Relaxed structures: amorphous Ta72Hf14Zr14 oxide

A learned potential made each cell by melting and quenching, and DFT then relaxed it at 0 K.

A cell of the glass, with its volume free (Hf4O71Ta22Zr4), relaxed in r2SCAN+rVV10:
101
Lattice="10.9238 0 0 0 10.9238 0 0 0 10.9238" pbc="T T T"
Zr 2.802 0.011 0.059
Hf 10.78 6.838 0.059
Ta 4.232 2.791 0.285
O 0.085 4.202 0.356
O 7.045 5.855 0.473
O 1.82 6.637 0.501
Ta 8.085 1.61 0.563
O 0.352 8.791 0.627
O 9.185 10.608 0.839
O 6.101 2.253 0.994
O 6.474 9.169 1.03
O 1.034 0.68 1.077
Ta 3.323 5.856 1.163
O 3.646 9.346 1.16
O 4.069 1.104 1.382
Ta 0.397 2.651 1.375
O 2.421 2.996 1.391
O 4.831 4.476 1.446
Ta 10.903 10.069 1.838
O 4.641 7.216 1.871
O 9.405 2.261 2.019
O 10.227 6.647 2.054
Ta 6.465 5.356 2.152
O 7.415 0.728 2.298
Ta 5.563 1.289 2.758
O 7.287 3.845 2.781
O 2.717 5.37 2.859
O 0.606 3.277 3.108
O 7.626 6.647 3.133
Ta 4.29 8.795 3.149
O 9.587 9.116 3.112
O 1.141 9.484 3.216
O 4.767 10.61 3.376
O 10.501 0.491 3.507
Zr 2.596 3.441 3.475
O 4.729 2.855 3.57
Ta 9.442 7.166 3.63
O 2.555 1.316 3.779
Zr 8.689 1.414 3.829
O 5.859 8.31 3.892
O 5.58 5.432 4.038
O 6.627 1.545 4.423
O 9.804 5.516 4.534
O 3.249 8.266 4.569
Ta 10.8 9.861 4.747
Hf 6.437 3.621 4.779
O 8.49 3.018 5.026
Ta 6.612 6.898 5.081
O 10.673 7.976 5.088
O 8.176 7.871 5.262
O 9.018 10.823 5.369
O 1.528 10.499 5.515
Ta 2.736 1.154 5.6
O 2.577 3.078 5.571
O 7.47 5.223 5.726
O 2.437 5.811 5.892
O 10.876 3.245 5.998
Ta 9.422 4.432 6.038
O 4.457 0.667 6.2
O 5.2 7.326 6.25
Ta 3.198 7.399 6.395
O 6.023 3.251 6.729
Zr 1.492 4.231 6.97
O 10.776 5.597 6.968
O 1.516 8.182 6.973
O 10.491 9.81 7.052
O 6.658 9.982 7.141
Hf 10.38 7.537 7.34
Ta 8.468 10.623 7.264
O 1.869 1.02 7.406
O 3.431 9.561 7.364
Ta 1.53 10.073 7.678
O 8.128 1.405 7.754
Ta 5.038 10.65 7.808
O 8.658 3.905 7.91
O 3.324 4.126 7.898
O 8.526 7.154 7.85
O 3.592 6.728 8.149
Ta 6.766 2.981 8.385
O 5.693 1.295 8.478
O 0.487 3.576 8.65
O 6.279 5.243 8.578
O 8.799 9.809 8.932
Ta 4.331 5.198 8.997
O 0.176 7.478 9.119
Hf 7.657 6.487 9.478
O 1.624 10.155 9.504
Ta 9.863 3.668 9.625
O 6.571 8.291 9.628
O 5.29 3.396 9.674
O 4.498 9.958 9.719
O 3.263 1.674 10.009
O 9.403 5.499 9.983
O 7.884 3.082 10.141
O 7.249 0.386 10.371
O 3.242 4.546 10.524
O 4.519 6.696 10.453
O 9.993 1.979 10.616
Ta 8.009 9.483 10.681
O 8.874 7.833 10.83
Ta 5.054 8.485 10.916

A cell of the glass, with its volume free (Hf4O71Ta22Zr4), relaxed in r2SCAN+rVV10:
101
Lattice="11.1978 0 0 0 11.1978 0 0 0 11.1978" pbc="T T T"
O 4.07 8.107 0.126
O 10.665 0.332 0.226
O 5.422 0.43 0.195
O 5.798 5.906 0.229
O 0.619 8.146 0.17
Ta 4.258 9.919 0.308
O 7.851 1.612 0.375
O 7.952 7.49 0.598
O 4.652 3.116 0.785
O 2.314 5.178 0.752
Ta 0.549 10.067 0.774
O 2.461 10.307 0.763
Ta 10.138 7.102 0.948
O 10.006 3.084 0.953
Ta 6.127 2.029 1.104
O 9.06 5.39 1.193
Ta 7.082 6.022 1.484
O 7.14 3.898 1.636
O 10.09 9.084 1.597
Hf 3.359 4.052 2.014
O 4.871 9.762 2.133
O 0.06 6.692 2.337
O 2.211 2.577 2.499
Ta 8.983 3.675 2.501
O 0.626 10.789 2.545
O 5.991 6.926 2.822
O 6.075 1.596 2.905
O 8.754 7.35 3.084
O 7.72 10.079 3.111
O 3.04 7.542 3.158
Ta 4.717 8.276 3.26
O 8.583 2.099 3.42
O 10.675 3.783 3.427
Ta 9.343 9.158 3.425
O 4.71 3.969 3.51
O 2.048 4.915 3.61
O 8.306 4.998 3.783
Ta 1.137 3.225 3.979
Zr 1.267 6.821 4.042
O 0.152 8.729 4.107
Zr 7.813 0.515 4.272
Ta 0.891 10.516 4.439
O 2.675 10.141 4.461
O 9.75 10.755 4.49
O 0.956 1.313 4.675
Ta 5.11 2.534 4.662
O 3.608 1.546 4.841
Ta 8.941 6.459 4.923
O 5.086 9.052 4.885
O 10.711 6.127 5.093
O 6.012 0.786 5.198
O 8.941 8.46 5.316
Hf 4.326 10.822 5.636
O 1.22 3.476 5.818
O 2.127 7.295 5.797
O 8.361 0.534 6.324
O 5.229 3.372 6.308
O 0.285 10.732 6.361
O 7.968 6.067 6.462
Ta 1.201 1.694 6.711
Hf 9.576 10.007 6.823
O 2.679 11.196 6.843
O 10.553 2.213 6.972
O 3.216 5.111 7.218
O 2.818 2.463 7.34
O 7.862 3.358 7.392
O 5.198 10.596 7.373
Ta 2.786 6.875 7.504
Ta 8.863 1.83 7.698
O 10.585 8.527 7.723
O 4.49 7.589 7.815
Ta 4.175 3.533 8.076
Hf 7.362 5.181 8.139
O 8.089 9.298 8.132
O 2.006 8.707 8.238
O 9.74 0.071 8.565
O 1.124 1.017 8.566
O 0.983 6.398 8.627
Ta 2.124 10.637 8.581
O 5.474 4.979 8.694
O 5.061 2.046 8.868
O 7.524 0.963 8.987
Zr 5.698 0.192 9.059
O 7.038 6.994 9.155
Ta 0.295 8.095 9.252
O 9.499 2.443 9.545
O 0.472 3.811 9.641
O 8.661 4.938 9.609
O 3.128 6.453 9.606
O 3.084 3.832 9.659
Zr 5.04 7.093 9.742
O 3.637 10.737 9.691
Ta 7.86 8.619 9.81
O 0.723 9.98 9.851
O 9.692 7.9 10.09
O 5.906 9.241 10.079
Ta 1.837 5.125 10.159
Ta 9.087 0.647 10.404
Ta 10.048 4.096 10.538
O 8.296 10.203 10.834
O 11.065 5.789 10.945
